Cubic Sc2Ru6B from first principles

This crystal was built from Sc2Rh6B (Fm-3m; itself a constructed crystal) by replacing Rh by Ru.

r2SCAN: meta-GGA DFT (VASP), gave the structure
HSE06: hybrid DFT (VASP), at the r2SCAN geometry
PBEsol: plane-wave DFT (VASP), relaxed for itself
PET-MAD-S 1.6: machine-learned potential, relaxed for itself

Computing times, on virtual CPUs of a shared Intel Xeon server
Method | k-points | One run
r2SCAN (VASP) | 7×7×7 | not given
r2SCAN (GPAW) | 7×7×7 | 7.6 min on 8 CPUs
PBEsol (VASP) | 7×7×7 | not given
LAK (VASP) | 7×7×7 | not given
r2SCAN-L (VASP) | 7×7×7 | not given
HSE06 (VASP) | 6×6×6 | not given
PET-MAD-S 1.6 | n/a | under 1 s on 1 CPU
PBEsol+DMFT (w2dynamics) | 12×12×12 | not given
One run is the wall time to compute the 9-atom cell from scratch, at fixed geometry with those k-points, plus any analysis of its bands, orbitals and charges, which differs between methods. HSE06 (VASP) takes its exact exchange from every second k-point along each axis. DMFT's k-points and times are for primitive cells, which can have fewer atoms, and one run covers its bands and all the iterations of its loop.

HSE06 tends to make a metal's bands too wide and its moments too large, so a GGA is often nearer to measurement. The density of states is a broadened average over interpolated bands, and can be 20% or more from the value at the Fermi level itself.

Property | Method and value
Formation energy (eV/atom) | r2SCAN gives −0.265, PBEsol gives −0.213, PET-MAD-S 1.6 gives −0.257
Volume per atom (Å³) | r2SCAN gives 14.21, PBEsol gives 13.92, PET-MAD-S 1.6 gives 14.22
Density of states at E_F (states/eV per atom) | r2SCAN gives 1.22, HSE06 gives 0.69, PBEsol gives 1.34

It has no band gap in r2SCAN, and the states at the Fermi level are mainly Ru d. It has none in HSE06 either. Dynamical mean-field theory (PBEsol+DMFT in w2dynamics; U = 4.7 eV and J = 0.62 eV on Ru d) describes the paramagnet at 600 K. Such results depend on U and J. The paramagnet is a Fermi liquid. It has a mass enhancement of 1.2 and no large unscreened d moment.

At 0 K, PET-MAD-S 1.6 finds it unstable against strain.

data_Sc2Ru6B
_symmetry_space_group_name_H-M 'Fm-3m'
_symmetry_Int_Tables_number 225
_cell_length_a 7.997
_cell_length_b 7.997
_cell_length_c 7.997
_cell_angle_alpha 90
_cell_angle_beta 90
_cell_angle_gamma 90
loop_
_atom_site_label
_atom_site_fract_x
_atom_site_fract_y
_atom_site_fract_z
B1 0 0 0
Sc1 0.25 0.25 0.25
Ru1 0 0 0.2636